Relaxed structures from a DFT study of Sn on Se's site in free-standing monolayer SnSe (puckered)

They can include metastable forms and reference structures, such as a clean host or a free molecule. Learned potentials proposed many of the starting structures, and made any amorphous part.

A slab (Se49Sn51, charge +2), relaxed in r2SCAN+rVV10:
100
Lattice="20.8404 0 0 0 22.4615 0 0 0 19" pbc="T T F"
Sn 19.758 0.423 7.356
Sn 16.403 0.081 8.459
Sn 0.08 4.591 8.548
Sn 16.491 4.639 8.525
Sn 0.04 17.982 8.513
Sn 16.685 17.985 8.517
Sn 12.41 0.001 8.564
Sn 4.386 0.076 8.593
Sn 8.397 4.573 8.64
Sn 12.399 4.6 8.6
Sn 0.025 9.013 8.608
Sn 4.16 9.025 8.642
Sn 16.734 9.001 8.593
Sn 0.02 13.47 8.582
Sn 4.164 13.488 8.637
Sn 16.707 13.48 8.588
Sn 8.372 17.941 8.642
Sn 12.508 17.953 8.618
Se 18.575 20.766 8.615
Sn 8.375 22.456 8.643
Se 18.785 2.677 8.724
Sn 4.349 4.65 8.732
Sn 8.32 9.048 8.693
Sn 12.507 9.043 8.678
Sn 8.359 13.47 8.684
Sn 12.553 13.476 8.654
Sn 4.22 17.959 8.666
Se 2.123 2.6 8.827
Se 14.478 2.755 8.835
Se 18.795 16.154 8.822
Se 14.493 20.601 8.837
Se 6.322 2.729 8.945
Se 10.412 2.68 8.948
Se 2.108 7.141 8.912
Se 14.67 7.069 8.883
Se 18.79 7.108 8.857
Se 10.475 11.541 8.91
Se 2.093 11.605 8.913
Se 6.261 11.643 8.947
Se 14.621 11.621 8.908
Se 18.781 11.609 8.877
Se 2.105 16.131 8.871
Se 6.265 16.073 8.918
Se 10.438 16.084 8.949
Se 14.627 16.124 8.897
Se 10.403 20.565 8.907
Se 2.189 20.809 8.853
Se 6.209 7.095 8.956
Se 10.412 7.225 8.951
Se 6.316 20.585 8.958
Sn 0.633 0.391 9.656
Se 16.569 0.525 11.125
Se 12.476 0.387 11.237
Se 16.808 4.717 11.229
Se 0.031 4.881 11.215
Se -0.001 13.883 11.249
Se 0.01 18.487 11.157
Se 16.795 18.526 11.184
Se 8.369 0.394 11.316
Se 4.288 0.466 11.281
Se 8.358 4.945 11.322
Se 12.477 4.983 11.288
Se -0.001 9.352 11.286
Se 4.16 9.384 11.316
Se 16.721 9.372 11.262
Se 4.145 13.881 11.314
Se 12.557 13.861 11.327
Se 16.725 13.889 11.258
Se 8.358 18.326 11.32
Se 4.176 18.352 11.342
Se 12.548 18.361 11.29
Sn 18.804 20.404 11.308
Sn 18.513 2.472 11.41
Se 4.145 4.847 11.401
Se 12.62 9.313 11.363
Se 8.312 9.394 11.368
Se 8.386 13.824 11.358
Sn 2.219 2.254 11.53
Sn 14.462 2.326 11.51
Sn 18.816 6.739 11.526
Sn 14.499 6.841 11.548
Sn 18.791 15.774 11.507
Sn 2.17 20.248 11.515
Sn 14.591 20.272 11.523
Sn 6.357 2.315 11.626
Sn 10.422 2.251 11.616
Sn 2.08 6.776 11.589
Sn 6.259 6.761 11.644
Sn 10.39 6.828 11.634
Sn 2.07 11.238 11.59
Sn 10.434 11.222 11.585
Sn 18.784 11.249 11.559
Sn 6.213 11.271 11.623
Sn 14.682 11.25 11.585
Sn 2.065 15.747 11.552
Sn 6.269 15.692 11.597
Sn 10.463 15.719 11.623
Sn 14.632 15.727 11.567
Sn 6.313 20.197 11.63
Sn 10.448 20.196 11.591

A slab (Se49Sn51, charge +2), relaxed in r2SCAN+rVV10:
100
Lattice="20.8404 0 0 0 22.4615 0 0 0 19" pbc="T T F"
Sn 20.765 22.344 7.534
Se 18.802 2.76 7.595
Sn 16.578 0.004 7.661
Sn 16.645 4.608 7.832
Sn 0.029 17.901 7.799
Sn 16.657 17.935 7.84
Se 18.686 20.544 7.826
Sn 12.445 0.027 7.861
Sn 0.149 4.511 7.935
Sn 12.474 4.556 7.885
Sn 0.012 9.03 7.947
Sn 16.746 9.003 7.874
Sn 0.027 13.471 7.897
Sn 12.51 13.469 7.933
Sn 16.68 13.483 7.88
Sn 12.485 17.979 7.901
Sn 8.31 0.035 7.984
Sn 8.382 4.546 8.017
Sn 4.158 9.044 7.996
Sn 8.345 9.017 8.016
Sn 12.527 9.026 7.986
Sn 4.178 13.489 7.972
Sn 8.346 13.486 8.029
Sn 4.21 17.981 7.972
Sn 8.335 17.999 7.971
Sn 4.14 0.16 8.098
Se 14.562 2.704 8.06
Se 14.663 7.108 8.148
Se 18.761 16.081 8.11
Se 2.104 20.636 8.09
Se 14.573 20.625 8.087
Sn 4.312 4.693 8.184
Se 18.793 7.095 8.184
Se 10.413 7.184 8.24
Se 10.434 11.499 8.217
Se 2.107 11.594 8.236
Se 14.569 11.618 8.178
Se 18.775 11.634 8.18
Se 2.14 16.104 8.186
Se 10.404 16.146 8.241
Se 14.556 16.086 8.166
Se 10.38 20.614 8.203
Se 10.44 2.666 8.25
Se 6.157 7.011 8.262
Se 2.11 7.203 8.282
Se 6.286 11.645 8.282
Se 6.278 16.075 8.263
Se 6.188 20.703 8.317
Se 6.26 2.733 8.357
Se 1.756 2.348 8.807
Sn 18.65 2.346 10.169
Se 16.704 0.5 10.341
Sn 0.232 0.623 10.427
Se 12.529 0.384 10.533
Se 16.699 9.425 10.538
Se 16.744 18.431 10.51
Se 20.807 18.363 10.463
Sn 18.799 20.302 10.492
Se 17.024 4.504 10.567
Se 0.011 4.942 10.606
Se 12.538 4.966 10.576
Se 20.81 9.381 10.623
Se 0.006 13.875 10.564
Se 12.491 13.853 10.604
Se 16.668 13.873 10.552
Se 8.338 18.373 10.642
Se 12.558 18.407 10.571
Se 8.372 0.413 10.666
Sn 14.554 2.314 10.728
Se 8.367 4.916 10.693
Se 12.64 9.27 10.691
Se 4.179 9.398 10.673
Se 8.314 9.355 10.688
Se 8.401 13.842 10.707
Se 4.166 13.865 10.653
Se 4.134 18.392 10.656
Sn 2.042 20.206 10.732
Se 4.221 0.418 10.82
Se 4.152 4.95 10.832
Sn 14.48 6.919 10.798
Sn 14.58 15.723 10.838
Sn 18.766 15.747 10.799
Sn 14.605 20.27 10.773
Sn 10.464 2.255 10.915
Sn 18.795 6.728 10.862
Sn 10.416 6.787 10.924
Sn 10.426 11.204 10.884
Sn 2.063 11.254 10.914
Sn 14.673 11.283 10.86
Sn 18.761 11.289 10.865
Sn 2.079 15.736 10.868
Sn 6.274 15.708 10.931
Sn 10.446 15.756 10.917
Sn 10.439 20.238 10.881
Sn 6.343 2.277 11.026
Sn 6.291 6.798 10.973
Sn 2.051 6.854 10.96
Sn 6.23 11.274 10.956
Sn 6.268 20.24 10.974
Sn 2.39 2.389 11.466

A slab (Se49Sn51, charge +2), relaxed in r2SCAN+rVV10:
100
Lattice="20.8404 0 0 0 22.4615 0 0 0 19" pbc="T T F"
Sn 4.244 0.057 7.694
Sn 16.599 0.058 7.694
Sn 0.001 4.639 7.674
Se 2.075 2.708 7.775
Se 18.766 2.709 7.777
Sn 4.223 4.586 7.825
Sn 16.62 4.586 7.828
Sn 0.001 17.871 7.782
Se 2.096 20.672 7.783
Se 18.747 20.673 7.783
Sn 8.368 4.566 7.907
Sn 12.474 4.567 7.908
Sn 0.002 9.074 7.947
Sn 8.368 22.453 7.853
Sn 12.475 22.453 7.854
Sn 0.002 0.124 8.037
Sn 4.172 9.071 7.996
Sn 16.671 9.072 7.998
Sn 0.001 13.479 8.004
Sn 4.159 18.011 7.993
Sn 8.337 17.996 8.037
Sn 12.506 17.996 8.038
Sn 16.684 18.012 7.995
Se 6.279 2.697 8.068
Se 14.563 2.698 8.071
Sn 8.328 9.039 8.113
Sn 12.514 9.039 8.113
Sn 4.191 13.5 8.061
Sn 16.652 13.499 8.062
Se 10.421 2.688 8.174
Se 6.218 7.122 8.25
Se 2.106 7.193 8.162
Se 18.738 7.194 8.162
Sn 8.35 13.525 8.179
Sn 12.494 13.525 8.179
Se 2.105 16.097 8.24
Se 18.737 16.098 8.24
Se 6.252 20.627 8.153
Se 10.421 20.574 8.215
Se 14.59 20.627 8.154
Se 14.624 7.123 8.25
Se 10.421 7.177 8.288
Se 2.098 11.627 8.297
Se 18.745 11.627 8.298
Se 6.296 11.645 8.384
Se 10.422 11.599 8.444
Se 14.547 11.645 8.385
Se 6.22 16.146 8.354
Se 10.422 16.149 8.391
Se 14.624 16.148 8.355
Se 4.109 0.486 10.376
Se 16.733 0.486 10.377
Sn 2.157 2.414 10.398
Sn 18.684 2.415 10.4
Se 0.001 4.877 10.387
Se 0.001 18.493 10.423
Sn 1.969 20.415 10.394
Sn 18.875 20.414 10.394
Se 8.338 0.417 10.518
Se 12.504 0.416 10.519
Se 3.999 4.694 10.555
Se 16.843 4.694 10.557
Se 8.308 4.871 10.611
Se 12.534 4.872 10.612
Se 0.001 9.343 10.637
Sn 6.279 2.292 10.737
Sn 14.563 2.292 10.739
Se 4.158 9.367 10.684
Se 16.685 9.366 10.686
Se 0.001 13.877 10.673
Se 4.147 13.887 10.736
Se 16.696 13.887 10.738
Se 8.282 18.453 10.698
Se 12.56 18.454 10.699
Se 4.014 18.593 10.656
Se 16.829 18.594 10.658
Sn 10.421 2.266 10.838
Sn 2.031 6.749 10.814
Sn 18.813 6.749 10.815
Se 8.293 9.289 10.809
Se 12.55 9.288 10.81
Se 8.328 13.936 10.847
Se 12.516 13.937 10.848
Sn 6.236 20.365 10.85
Sn 6.233 6.69 10.883
Sn 10.421 6.729 10.943
Sn 14.608 6.692 10.883
Sn 2.068 15.746 10.928
Sn 18.775 15.746 10.928
Sn 10.421 20.285 10.911
Sn 14.605 20.366 10.851
Sn 2.076 11.228 10.969
Sn 6.219 11.221 11.045
Sn 14.624 11.221 11.047
Sn 18.768 11.228 10.97
Sn 6.229 15.774 11.025
Sn 14.614 15.775 11.026
Sn 10.421 11.138 11.097
Sn 10.422 15.813 11.069
Sn 0 0.173 11.326

A slab (Se49Sn51, charge +2, net moment 2 μB), relaxed in r2SCAN+rVV10:
100
Lattice="20.8404 0 0 0 22.4615 0 0 0 19" pbc="T T F"
Sn 0.037 4.584 7.633
Sn 8.341 0.011 7.716
Sn 12.487 0.001 7.709
Sn 4.198 0.121 7.684
Sn 16.627 0.075 7.652
Se 18.844 2.589 7.714
Sn 4.193 4.538 7.714
Sn 8.357 4.537 7.726
Sn 12.481 4.546 7.727
Sn 16.674 4.519 7.737
Sn 0.01 9.035 7.742
Sn 4.18 9.042 7.747
Sn 16.706 9.035 7.746
Sn -0.001 17.918 7.687
Se 2.05 2.627 7.826
Sn 8.334 9.014 7.798
Sn 12.542 8.976 7.818
Sn 0.005 13.48 7.761
Sn 4.183 13.485 7.786
Sn 8.37 13.491 7.848
Sn 12.511 13.52 7.825
Sn 16.664 13.492 7.779
Sn 4.139 18.021 7.817
Sn 8.319 18.032 7.795
Sn 12.494 18.012 7.775
Sn 16.682 17.995 7.774
Se 18.816 20.734 7.828
Se 1.988 20.772 7.802
Se 14.586 2.678 7.943
Se 6.26 2.662 7.957
Se 10.426 2.666 8
Se 6.242 7.125 7.989
Se 10.437 7.139 8.007
Se 14.673 7.058 7.976
Se 2.109 7.165 7.978
Se 18.752 7.156 7.992
Se 2.095 11.615 8.031
Se 18.755 11.619 8.028
Se 2.104 16.1 8.036
Se 14.608 16.139 8.018
Se 18.753 16.097 8.023
Se 10.413 20.591 8.02
Se 14.61 20.628 7.999
Se 6.212 20.654 8.016
Se 6.301 11.627 8.061
Se 10.457 11.582 8.076
Se 14.557 11.641 8.064
Se 6.202 16.164 8.065
Se 10.399 16.169 8.072
Sn 20.808 0.12 8.328
Se 16.689 0.496 10.346
Se 0.025 4.904 10.328
Se 8.34 0.409 10.39
Se 12.499 0.403 10.378
Se 4.141 0.471 10.382
Sn 18.654 2.376 10.357
Se 4.113 4.82 10.411
Se 8.322 4.89 10.41
Se 12.53 4.912 10.42
Se 0.003 9.355 10.425
Se 4.183 9.379 10.43
Se 16.675 9.391 10.426
Se 0.004 13.856 10.437
Se 0.002 18.415 10.354
Se 16.731 18.429 10.446
Sn 1.977 20.343 10.44
Sn 2.181 2.379 10.495
Se 16.897 4.647 10.456
Se 8.346 9.333 10.489
Se 12.59 9.258 10.51
Se 4.176 13.85 10.465
Se 8.343 13.897 10.519
Se 12.505 13.926 10.495
Se 16.673 13.868 10.457
Se 8.284 18.419 10.47
Se 12.532 18.397 10.453
Se 4.037 18.522 10.493
Sn 18.796 20.313 10.49
Sn 6.291 2.304 10.637
Sn 14.527 2.306 10.621
Sn 2.082 6.788 10.648
Sn 14.581 6.751 10.626
Sn 10.417 2.266 10.671
Sn 6.236 6.737 10.652
Sn 10.4 6.764 10.683
Sn 18.829 6.76 10.659
Sn 2.09 11.237 10.706
Sn 6.25 11.242 10.734
Sn 10.456 11.16 10.735
Sn 14.627 11.246 10.735
Sn 18.766 11.247 10.704
Sn 2.08 15.711 10.715
Sn 6.247 15.738 10.732
Sn 18.76 15.721 10.703
Sn 10.426 15.793 10.748
Sn 14.603 15.774 10.697
Sn 6.241 20.327 10.698
Sn 10.412 20.255 10.705
Sn 14.587 20.272 10.679
Sn 0.019 0.333 11.367

A slab (Se49Sn51), relaxed in r2SCAN+rVV10:
100
Lattice="20.8404 0 0 0 22.4615 0 0 0 19" pbc="T T F"
Sn 0.033 22.346 7.598
Sn 0.009 17.913 7.753
Se 18.741 20.62 7.817
Sn 12.492 0.079 7.947
Sn 16.632 0.134 7.884
Sn 0.004 13.465 7.923
Sn 4.179 13.47 7.934
Sn 12.501 13.503 7.946
Sn 16.661 13.46 7.916
Sn 4.19 17.989 7.885
Sn 8.354 17.986 7.881
Sn 12.517 18.009 7.886
Sn 16.684 18.017 7.89
Se 2.139 20.575 7.889
Sn 4.203 0.098 7.963
Sn 8.342 0.066 7.978
Sn 12.506 4.549 8.035
Sn 8.306 8.973 8.02
Sn 12.473 9.009 8.001
Sn 16.678 8.998 8.016
Sn 8.325 13.515 7.951
Sn 8.299 4.547 8.077
Sn 16.712 4.555 8.056
Sn 0.001 8.979 8.056
Sn 4.14 8.986 8.059
Se 2.105 16.103 8.099
Se 10.442 16.129 8.146
Se 18.737 16.107 8.09
Se 14.593 20.682 8.14
Sn 0 4.48 8.224
Sn 4.035 4.452 8.218
Se 2.089 11.617 8.234
Se 6.264 11.624 8.241
Se 14.567 11.607 8.212
Se 18.754 11.615 8.219
Se 10.414 11.662 8.214
Se 6.266 16.125 8.153
Se 14.616 16.162 8.163
Se 6.256 20.661 8.187
Se 10.419 20.658 8.182
Se 6.194 2.666 8.348
Se 10.408 2.693 8.268
Se 14.607 2.675 8.266
Se 6.221 7.111 8.306
Se 10.392 7.104 8.292
Se 14.558 7.174 8.268
Se 2.079 7.13 8.398
Se 18.763 7.13 8.358
Se 18.745 2.688 8.478
Se 1.973 2.547 8.731
Se 20.831 18.383 10.401
Sn 18.902 20.38 10.444
Sn 0.045 0.495 10.456
Se 8.359 18.349 10.541
Se 12.537 18.387 10.544
Sn 2.002 20.35 10.538
Se 16.654 0.311 10.577
Se 12.503 0.4 10.624
Se 4.167 13.92 10.589
Se 8.339 13.943 10.611
Se 12.528 13.935 10.608
Se 16.672 13.906 10.571
Se 20.837 13.914 10.572
Se 4.119 18.408 10.552
Se 16.805 18.513 10.561
Se 4.234 0.244 10.674
Se 8.358 0.395 10.656
Se 8.314 4.877 10.747
Se 12.511 4.89 10.703
Se 16.615 4.968 10.705
Se 4.176 9.434 10.713
Se 8.339 9.418 10.674
Se 12.469 9.427 10.66
Se 16.654 9.43 10.671
Se 20.833 9.436 10.707
Se 4.17 4.941 10.837
Sn 2.088 15.789 10.781
Sn 6.244 15.805 10.826
Sn 10.427 15.809 10.827
Sn 14.604 15.786 10.825
Sn 18.758 15.786 10.772
Sn 10.441 20.22 10.839
Sn 14.63 20.293 10.813
Sn 14.609 2.223 10.915
Sn 10.433 2.281 10.925
Se 20.805 4.914 10.868
Sn 14.568 6.814 10.944
Sn 2.082 11.299 10.914
Sn 6.261 11.293 10.915
Sn 10.404 11.299 10.885
Sn 14.566 11.286 10.888
Sn 18.742 11.298 10.899
Sn 6.249 20.206 10.852
Sn 6.268 2.195 10.992
Sn 10.416 6.74 10.962
Sn 6.243 6.788 10.987
Sn 18.726 6.782 11.037
Sn 18.624 2.225 11.15
Sn 2.053 6.777 11.075
Sn 2.293 2.081 11.402

A slab (Se49Sn51), relaxed in r2SCAN+rVV10:
100
Lattice="20.8404 0 0 0 22.4615 0 0 0 19" pbc="T T F"
Sn 0.335 0.261 7.681
Sn 4.299 22.437 7.745
Sn 8.403 0.021 7.838
Se 2.056 2.653 7.785
Sn 8.404 4.535 7.78
Sn 12.53 4.523 7.842
Sn 4.261 4.585 7.761
Sn 20.697 4.555 7.832
Sn 4.131 9.008 7.75
Sn 8.316 9.017 7.774
Sn 16.656 9.03 7.827
Sn 20.822 9.019 7.806
Sn 12.494 9.06 7.777
Sn 4.144 13.537 7.771
Sn 8.308 13.542 7.753
Sn 12.496 13.485 7.796
Sn 4.181 18.012 7.84
Sn 8.379 17.98 7.807
Sn 12.578 0.033 7.946
Sn 16.654 4.513 7.89
Sn 16.69 13.527 7.862
Sn 20.834 13.542 7.852
Sn 12.539 18.044 7.883
Se 6.29 2.69 8.003
Se 2.059 7.144 8.035
Se 6.194 7.098 8.007
Se 10.401 7.186 8.029
Se 10.393 11.626 7.987
Se 2.069 11.657 8.049
Se 6.22 11.684 7.996
Se 6.287 16.116 8.005
Sn 16.697 18.053 8.026
Sn 20.802 18.093 8.024
Sn 16.754 0.101 8.133
Se 10.45 2.656 8.109
Se 18.753 7.14 8.094
Se 14.564 7.196 8.072
Se 14.617 11.64 8.063
Se 18.76 11.66 8.098
Se 10.483 16.144 8.068
Se 2.019 16.214 8.126
Se 14.635 16.176 8.097
Se 6.32 20.59 8.082
Se 10.466 20.628 8.136
Se 2.155 20.662 8.1
Se 14.576 2.655 8.229
Se 18.769 16.165 8.225
Se 18.7 2.668 8.342
Se 14.659 20.649 8.29
Se 18.968 20.933 8.73
Se 4.201 0.476 10.389
Sn 1.984 2.111 10.362
Se 4.086 4.797 10.432
Se 8.317 4.938 10.443
Se 4.173 9.405 10.407
Se 8.274 9.398 10.427
Se 12.46 9.435 10.444
Se 4.171 13.907 10.433
Se 8.331 13.882 10.413
Se 8.338 0.44 10.49
Se 0.02 4.905 10.483
Se 12.461 4.989 10.486
Se 16.607 5 10.527
Se 0.014 9.397 10.472
Se 16.679 9.396 10.492
Se 12.502 13.84 10.453
Se 0.021 13.868 10.526
Se 16.666 13.874 10.54
Se 4.226 18.307 10.486
Se 8.357 18.34 10.483
Sn 20.483 0.071 10.57
Se 12.478 0.429 10.606
Se 12.488 18.366 10.562
Sn 6.279 2.341 10.681
Sn 6.191 6.732 10.677
Sn 2.067 6.756 10.704
Sn 10.392 6.84 10.706
Sn 2.095 11.265 10.714
Sn 6.221 11.294 10.668
Sn 10.362 11.305 10.663
Sn 14.567 11.264 10.732
Sn 10.412 15.703 10.729
Sn 6.218 15.826 10.686
Se 16.605 18.278 10.688
Se 0.078 18.364 10.724
Se 16.569 0.514 10.779
Sn 10.405 2.297 10.785
Sn 18.745 6.784 10.766
Sn 14.546 6.863 10.75
Sn 18.771 11.253 10.758
Sn 2.114 15.754 10.786
Sn 14.589 15.755 10.77
Sn 6.244 20.162 10.751
Sn 10.408 20.232 10.797
Sn 1.965 20.426 10.812
Sn 14.509 2.352 10.917
Sn 18.76 15.689 10.867
Sn 14.57 20.195 10.934
Sn 18.651 2.325 11.048
Sn 18.824 20.029 11.319

A slab (Se49Sn51), relaxed in r2SCAN+rVV10:
100
Lattice="20.8404 0 0 0 22.4615 0 0 0 19" pbc="T T F"
Sn 4.19 0.078 7.712
Sn 20.817 17.985 7.679
Se 2.096 20.659 7.704
Sn 16.652 22.453 7.723
Sn 8.341 0.045 7.764
Sn 12.496 0.028 7.786
Sn 0.041 4.504 7.754
Sn 4.173 4.549 7.768
Sn 12.505 4.543 7.801
Sn 16.696 4.501 7.83
Sn 8.338 4.551 7.797
Sn 4.172 9.027 7.768
Sn 8.367 9.041 7.789
Sn 12.544 8.992 7.842
Sn 16.691 9.012 7.795
Sn 20.838 9.011 7.773
Sn 4.172 13.495 7.757
Sn 8.345 13.51 7.812
Sn 12.513 13.544 7.796
Sn 16.661 13.52 7.772
Sn 20.831 13.505 7.751
Sn 8.313 18.026 7.793
Sn 12.482 17.982 7.77
Sn 16.666 18.032 7.778
Sn 4.128 18.063 7.779
Se 2.107 2.646 7.936
Se 18.789 2.568 7.879
Se 18.747 20.642 7.888
Se 6.258 2.675 8.019
Se 10.422 2.678 8.034
Se 14.597 2.664 8.009
Se 2.08 7.149 8.012
Se 6.278 7.188 8.001
Se 18.752 7.15 8.038
Se 2.083 11.642 8.006
Se 6.269 11.623 8.025
Se 10.424 11.644 8.038
Se 18.746 11.643 8.017
Se 14.578 11.662 8.048
Se 2.093 16.141 7.973
Se 10.378 16.135 8.043
Se 14.558 16.118 7.984
Se 18.748 16.133 7.973
Se 6.207 16.182 8.035
Se 6.254 20.642 8.009
Se 10.411 20.632 8.04
Se 14.56 20.601 8.037
Se 10.456 7.139 8.051
Se 14.639 7.096 8.067
Sn 0.012 0.168 8.177
Se 0.014 18.411 10.338
Sn 1.984 20.326 10.313
Se 4.159 0.368 10.409
Se 8.331 0.417 10.433
Se 12.495 0.43 10.448
Se 16.662 0.393 10.425
Se 0.013 4.857 10.424
Se 4.205 4.952 10.429
Se -0.001 9.404 10.436
Se 4.162 9.394 10.433
Se 0 13.898 10.41
Se 4.158 13.889 10.42
Se 16.686 13.923 10.434
Se 16.636 18.31 10.44
Se 12.475 18.351 10.445
Sn 18.824 2.001 10.483
Se 16.765 4.789 10.51
Se 8.332 4.918 10.461
Se 12.537 4.882 10.481
Se 8.364 9.401 10.458
Se 12.535 9.389 10.497
Se 16.675 9.409 10.456
Se 8.3 13.898 10.479
Se 12.491 13.909 10.458
Se 8.299 18.405 10.462
Se 4.052 18.506 10.468
Sn 2.066 15.768 10.645
Sn 18.756 15.788 10.646
Sn 18.786 20.38 10.563
Sn 2.156 2.268 10.653
Sn 6.229 2.262 10.679
Sn 10.41 2.294 10.699
Sn 14.556 2.302 10.672
Sn 2.085 6.75 10.683
Sn 14.67 6.697 10.729
Sn 18.812 6.718 10.702
Sn 6.249 6.82 10.676
Sn 10.422 6.765 10.716
Sn 2.08 11.268 10.678
Sn 6.258 11.253 10.694
Sn 10.455 11.272 10.708
Sn 14.604 11.28 10.716
Sn 18.76 11.271 10.689
Sn 6.225 15.758 10.685
Sn 10.416 15.754 10.711
Sn 14.618 15.82 10.665
Sn 10.4 20.246 10.704
Sn 14.579 20.168 10.699
Sn 6.241 20.315 10.681
Sn 0.19 0.158 11.321

A slab (Se49Sn51, net moment 2 μB), relaxed in r2SCAN+rVV10:
100
Lattice="20.8404 0 0 0 22.4615 0 0 0 19" pbc="T T F"
Sn 16.605 0.053 7.835
Sn 0.003 17.977 7.838
Sn 20.782 22.438 7.799
Sn 8.317 0.045 7.925
Sn 12.472 0.043 7.889
Sn 8.309 4.542 7.949
Sn 12.481 4.546 7.907
Sn 16.673 4.549 7.91
Sn 0.006 8.996 7.935
Sn 4.169 9.019 7.938
Sn 8.346 9.035 7.905
Sn 12.513 9.015 7.93
Sn 16.7 9 7.912
Sn -0.001 13.499 7.89
Sn 4.168 13.492 7.893
Sn 8.344 13.508 7.91
Sn 12.525 13.519 7.886
Sn 16.676 13.501 7.882
Sn 4.174 18.014 7.897
Sn 8.333 18 7.881
Sn 12.491 17.988 7.864
Sn 16.659 18.003 7.884
Sn 4.162 0.086 7.964
Sn 0.081 4.493 8.011
Sn 4.127 4.495 7.992
Se 2.095 20.615 8.026
Se 18.707 20.619 7.991
Se 14.58 2.679 8.13
Se 18.767 2.658 8.077
Se 10.439 11.646 8.149
Se 14.596 11.642 8.15
Se 2.091 16.138 8.127
Se 6.254 16.127 8.127
Se 10.406 16.128 8.129
Se 14.573 16.126 8.111
Se 18.757 16.136 8.113
Se 14.561 20.633 8.119
Se 6.241 2.662 8.241
Se 10.404 2.681 8.175
Se 2.085 7.146 8.226
Se 14.609 7.134 8.165
Se 18.77 7.127 8.209
Se 6.27 7.181 8.177
Se 10.428 7.151 8.176
Se 2.082 11.635 8.165
Se 6.254 11.633 8.161
Se 18.759 11.638 8.156
Se 6.236 20.649 8.185
Se 10.402 20.634 8.152
Se 2.101 2.634 8.498
Se 16.626 0.405 10.515
Se 12.519 13.91 10.548
Se 16.677 13.912 10.544
Se 8.343 18.363 10.55
Se 12.501 18.364 10.531
Se 16.677 18.384 10.544
Se 20.828 18.4 10.506
Se 8.348 0.407 10.597
Se 12.486 0.42 10.553
Se 16.708 4.847 10.595
Se 8.342 4.925 10.609
Se 12.518 4.907 10.58
Se 4.221 4.993 10.625
Se 4.17 9.413 10.602
Se 8.365 9.429 10.571
Se 12.528 9.399 10.591
Se 16.672 9.411 10.571
Se 20.833 9.409 10.595
Se 4.165 13.899 10.557
Se 8.336 13.893 10.572
Se 20.837 13.899 10.55
Se 4.164 18.372 10.572
Sn 0.133 0.33 10.705
Se 4.213 0.349 10.66
Sn 18.69 2.211 10.691
Se 20.83 4.893 10.665
Sn 2.036 20.256 10.674
Sn 18.856 20.372 10.655
Sn 10.414 2.29 10.839
Sn 14.546 2.292 10.793
Sn 14.617 6.748 10.827
Sn 10.423 6.78 10.843
Sn 2.078 11.275 10.836
Sn 6.268 11.276 10.832
Sn 10.451 11.29 10.819
Sn 14.6 11.279 10.821
Sn 18.752 11.275 10.828
Sn 2.084 15.755 10.797
Sn 6.248 15.774 10.795
Sn 10.431 15.757 10.803
Sn 14.611 15.806 10.786
Sn 18.748 15.776 10.786
Sn 6.258 20.229 10.846
Sn 10.422 20.23 10.813
Sn 14.599 20.214 10.789
Sn 6.264 2.245 10.902
Sn 2.09 6.78 10.897
Sn 6.278 6.838 10.854
Sn 18.771 6.753 10.881
Sn 2.262 2.278 11.201

A slab (Se49Sn51, charge +1, net moment 1 μB), relaxed in r2SCAN+rVV10:
100
Lattice="20.8404 0 0 0 22.4615 0 0 0 19" pbc="T T F"
Sn 16.628 0.02 7.701
Sn 4.202 0.056 7.711
Sn 0.024 4.581 7.677
Sn 20.836 17.926 7.745
Sn 8.346 0.014 7.812
Sn 12.485 0.004 7.812
Se 2.098 2.68 7.798
Se 18.774 2.65 7.759
Sn 12.487 4.549 7.834
Sn 16.651 4.545 7.792
Sn 4.207 4.569 7.776
Sn 8.355 4.55 7.832
Sn 0.002 9.047 7.849
Se 18.749 20.649 7.845
Se 2.08 20.664 7.794
Sn 8.344 9.038 7.946
Sn 16.681 9.043 7.88
Sn 4.18 9.05 7.875
Sn 4.182 13.499 7.916
Sn 16.657 13.508 7.917
Sn 20.838 13.494 7.885
Sn 4.142 18.031 7.909
Sn 8.32 18.012 7.924
Sn 12.49 17.994 7.91
Sn 16.673 18.008 7.887
Se 6.27 2.677 8.022
Se 14.576 2.675 8.014
Sn 12.527 9.013 7.969
Sn 8.351 13.515 7.999
Sn 12.502 13.535 7.987
Sn 20.824 0.134 8.097
Se 10.423 2.674 8.086
Se 14.634 7.107 8.132
Se 2.097 7.175 8.064
Se 6.253 7.156 8.12
Se 10.436 7.155 8.148
Se 18.746 7.172 8.075
Se 2.101 16.109 8.117
Se 18.744 16.108 8.111
Se 6.243 20.63 8.093
Se 10.412 20.598 8.126
Se 14.582 20.61 8.09
Se 2.092 11.633 8.15
Se 6.287 11.635 8.202
Se 10.433 11.622 8.237
Se 18.745 11.635 8.152
Se 14.558 11.653 8.207
Se 10.399 16.147 8.219
Se 14.589 16.131 8.166
Se 6.215 16.157 8.199
Se 4.128 0.448 10.402
Se 16.703 0.459 10.389
Sn 2.114 2.291 10.448
Sn 18.728 2.261 10.38
Se 0.011 4.861 10.373
Se 0.003 18.435 10.397
Sn 1.969 20.374 10.412
Se 8.332 0.422 10.476
Se 12.501 0.418 10.474
Se 16.823 4.715 10.503
Se 4.112 4.82 10.474
Se 8.32 4.884 10.515
Se 12.538 4.879 10.524
Se -0.001 9.367 10.527
Sn 18.814 20.361 10.487
Se 8.338 9.345 10.628
Se 12.546 9.324 10.647
Se 4.164 9.372 10.554
Se 16.678 9.38 10.557
Se -0.001 13.879 10.55
Se 4.154 13.881 10.587
Se 16.686 13.899 10.586
Se 8.29 18.428 10.591
Se 12.518 18.407 10.579
Se 16.724 18.435 10.554
Se 4.042 18.524 10.583
Sn 6.262 2.3 10.69
Sn 14.556 2.299 10.684
Sn 2.065 6.742 10.724
Sn 18.815 6.724 10.731
Se 8.32 13.91 10.667
Se 12.506 13.923 10.653
Sn 10.416 2.28 10.754
Sn 6.215 6.724 10.775
Sn 10.417 6.745 10.808
Sn 14.655 6.674 10.775
Sn 2.079 11.239 10.82
Sn 18.762 11.242 10.822
Sn 2.068 15.749 10.797
Sn 14.611 15.789 10.84
Sn 18.764 15.76 10.792
Sn 6.23 20.321 10.776
Sn 10.409 20.272 10.807
Sn 14.594 20.266 10.771
Sn 6.245 11.229 10.867
Sn 10.442 11.195 10.899
Sn 14.612 11.239 10.872
Sn 6.226 15.761 10.861
Sn 10.417 15.779 10.892
Sn 0.044 0.264 11.323
